Relaxed structures: P63/mmc Tb(0001) on P63/mmc TaS2(0001)

13 cells of Tb(0001) on 16 of TaS2(0001), with [2-750] along [11-20]; the film is strained by +1.4% and +1.4% in the plane and −1.0% along its normal. The learned potential PET-MAD placed the film on the substrate, for up to three pairs of terminations. DFT then relaxed up to 6 Å on each side of the interface, with the rest of the substrate held and the rest of the film rigid, and the same atoms of each slab alone.

The interface (S64Ta32Tb65), relaxed in r2SCAN+rVV10:
161
Lattice="13.2878 0 0 -6.6439 11.5076 0 0 0 35.84" pbc="T T F"
S -0.005 1.924 6.687
S 3.317 1.924 6.687
S 6.639 1.924 6.687
S 9.961 1.924 6.687
S -1.666 4.801 6.687
S 1.656 4.801 6.687
S 4.978 4.801 6.687
S 8.3 4.801 6.687
S -3.327 7.677 6.687
S -0.005 7.677 6.687
S 3.317 7.677 6.687
S 6.639 7.677 6.687
S -4.988 10.554 6.687
S -1.666 10.554 6.687
S 1.656 10.554 6.687
S 4.978 10.554 6.687
Ta -0.003 0.008 8.247
Ta 3.319 0.008 8.247
Ta 6.641 0.008 8.247
Ta 9.963 0.008 8.247
Ta -1.664 2.885 8.247
Ta 1.658 2.885 8.247
Ta 4.98 2.885 8.247
Ta 8.302 2.885 8.247
Ta -3.325 5.761 8.247
Ta -0.003 5.761 8.247
Ta 3.319 5.761 8.247
Ta 6.641 5.761 8.247
Ta -4.986 8.638 8.247
Ta -1.664 8.638 8.247
Ta 1.658 8.638 8.247
Ta 4.98 8.638 8.247
S -0.001 1.929 9.793
S 3.321 1.929 9.793
S 6.643 1.929 9.793
S 9.965 1.929 9.793
S -1.662 4.806 9.793
S 1.66 4.806 9.793
S 4.982 4.806 9.793
S 8.304 4.806 9.793
S -3.323 7.683 9.793
S -0.001 7.683 9.793
S 3.321 7.683 9.793
S 6.643 7.683 9.793
S -4.984 10.559 9.793
S -1.662 10.559 9.793
S 1.66 10.559 9.793
S 4.982 10.559 9.793
S 6.643 3.849 12.746
S 9.99 3.836 12.743
S -1.658 6.719 12.746
S 4.965 6.711 12.745
S -3.32 9.622 12.744
S 6.648 9.602 12.746
S 11.639 0.949 12.761
S 1.67 0.984 12.764
S 4.999 0.988 12.761
S 8.326 0.955 12.758
S 0.012 3.834 12.764
S 3.309 3.847 12.765
S 1.64 6.726 12.761
S 8.308 6.723 12.758
S 0.007 9.622 12.757
S 3.303 9.592 12.757
Ta 0.014 0.01 14.289
Ta 3.338 0.044 14.283
Ta 6.663 0.025 14.299
Ta -1.637 2.858 14.284
Ta 1.663 2.888 14.316
Ta 4.979 2.899 14.288
Ta 8.319 2.874 14.271
Ta -3.319 5.758 14.274
Ta -0.005 5.754 14.289
Ta 3.287 5.762 14.286
Ta 6.64 5.767 14.275
Ta -4.978 8.646 14.275
Ta 1.642 8.65 14.302
Ta 4.965 8.639 14.274
Ta -1.652 8.659 14.271
Ta 3.329 11.495 14.301
S 9.995 3.824 15.84
S 6.66 3.85 15.848
S -1.67 6.735 15.848
S 4.952 6.712 15.841
S -3.314 9.634 15.838
S 6.639 9.586 15.849
S 11.656 0.942 15.937
S 1.682 0.962 15.947
S 4.995 1.009 15.937
S 8.344 0.977 15.901
S -0.014 3.834 15.946
S 3.321 3.868 15.947
S 1.622 6.716 15.938
S -0.023 9.63 15.903
S 3.31 9.565 15.906
S 8.308 6.724 15.963
Tb 8.389 4.568 17.842
Tb 6.406 7.73 17.84
Tb -3.152 7.872 17.842
Tb 6.719 0.109 17.901
Tb 5.093 3.08 17.932
Tb -0.221 5.762 17.931
Tb 3.363 5.904 17.946
Tb 1.541 8.66 17.903
Tb -6.531 11.328 17.929
Tb -3.226 11.413 17.949
Tb 3.369 11.412 17.9
Tb 1.662 2.888 17.992
Tb 11.494 2.856 17.953
Tb 9.144 2.494 20.66
Tb 6.605 5.349 20.657
Tb -2.941 5.941 20.654
Tb 4.221 8.118 20.662
Tb 7.97 8.898 20.651
Tb -1.737 9.579 20.662
Tb 11.863 0.023 20.855
Tb 2.126 0.85 20.866
Tb 5.686 1.646 20.859
Tb -0.34 3.517 20.871
Tb 3.2 4.329 20.869
Tb 0.725 7.012 20.857
Tb 1.665 10.562 20.911
Tb 4.218 0.243 23.571
Tb 7.795 1.128 23.571
Tb 11.373 2.013 23.571
Tb 1.663 2.899 23.571
Tb 5.24 3.784 23.571
Tb 8.818 4.669 23.571
Tb -0.893 5.554 23.571
Tb 2.685 6.439 23.571
Tb 6.262 7.324 23.571
Tb -3.448 8.21 23.571
Tb 0.129 9.095 23.571
Tb 3.707 9.98 23.571
Tb -6.004 10.865 23.571
Tb 2.174 0.827 26.404
Tb 5.752 1.712 26.404
Tb 9.329 2.598 26.404
Tb -0.381 3.483 26.404
Tb 3.196 4.368 26.404
Tb 6.774 5.253 26.404
Tb -2.936 6.138 26.404
Tb 0.641 7.023 26.404
Tb 4.219 7.909 26.404
Tb 7.796 8.794 26.404
Tb -1.914 9.679 26.404
Tb 1.663 10.564 26.404
Tb 5.241 11.449 26.404
Tb 4.219 0.228 29.112
Tb 7.796 1.113 29.112
Tb 11.374 1.999 29.112
Tb 1.663 2.884 29.112
Tb 5.241 3.769 29.112
Tb 8.818 4.654 29.112
Tb -0.892 5.539 29.112
Tb 2.685 6.425 29.112
Tb 6.263 7.31 29.112
Tb -3.447 8.195 29.112
Tb 0.13 9.08 29.112
Tb 3.708 9.965 29.112
Tb -6.003 10.851 29.112

The strained slab of P63/mmc Tb(0001) alone (Tb65), relaxed in r2SCAN+rVV10:
65
Lattice="13.2878 0 0 -6.6439 11.5076 0 0 0 25.6" pbc="T T F"
Tb 4.208 0.229 7.26
Tb 7.786 1.114 7.26
Tb 11.363 2 7.26
Tb 1.653 2.885 7.26
Tb 5.231 3.77 7.26
Tb 8.808 4.655 7.26
Tb -0.902 5.54 7.26
Tb 2.675 6.426 7.26
Tb 6.253 7.311 7.26
Tb -3.458 8.196 7.26
Tb 0.12 9.081 7.26
Tb 3.697 9.966 7.26
Tb -6.013 10.852 7.26
Tb 2.164 0.827 9.968
Tb 5.742 1.713 9.968
Tb 9.319 2.598 9.968
Tb -0.391 3.483 9.968
Tb 3.186 4.368 9.968
Tb 6.764 5.253 9.968
Tb -2.947 6.139 9.968
Tb 0.631 7.024 9.968
Tb 4.208 7.909 9.968
Tb 7.786 8.794 9.968
Tb -1.925 9.679 9.968
Tb 1.653 10.565 9.968
Tb 5.231 11.45 9.968
Tb 4.208 0.242 12.8
Tb 7.785 1.127 12.8
Tb 11.363 2.013 12.8
Tb 1.653 2.898 12.8
Tb 5.23 3.783 12.8
Tb 8.808 4.668 12.8
Tb -0.903 5.553 12.8
Tb 2.675 6.439 12.8
Tb 6.252 7.324 12.8
Tb -3.458 8.209 12.8
Tb 0.119 9.094 12.8
Tb 3.697 9.979 12.8
Tb -6.014 10.865 12.8
Tb 2.164 0.827 15.633
Tb 5.742 1.712 15.633
Tb 9.319 2.597 15.633
Tb -0.391 3.482 15.633
Tb 3.187 4.367 15.633
Tb 6.764 5.252 15.633
Tb -2.946 6.138 15.633
Tb 0.631 7.023 15.633
Tb 4.209 7.908 15.633
Tb 7.786 8.793 15.633
Tb -1.924 9.678 15.633
Tb 1.653 10.564 15.633
Tb 5.231 11.449 15.633
Tb 4.209 0.228 18.34
Tb 7.786 1.113 18.34
Tb 11.364 1.998 18.34
Tb 1.653 2.883 18.34
Tb 5.231 3.768 18.34
Tb 8.808 4.654 18.34
Tb -0.902 5.539 18.34
Tb 2.675 6.424 18.34
Tb 6.253 7.309 18.34
Tb -3.457 8.194 18.34
Tb 0.12 9.08 18.34
Tb 3.698 9.965 18.34
Tb -6.013 10.85 18.34
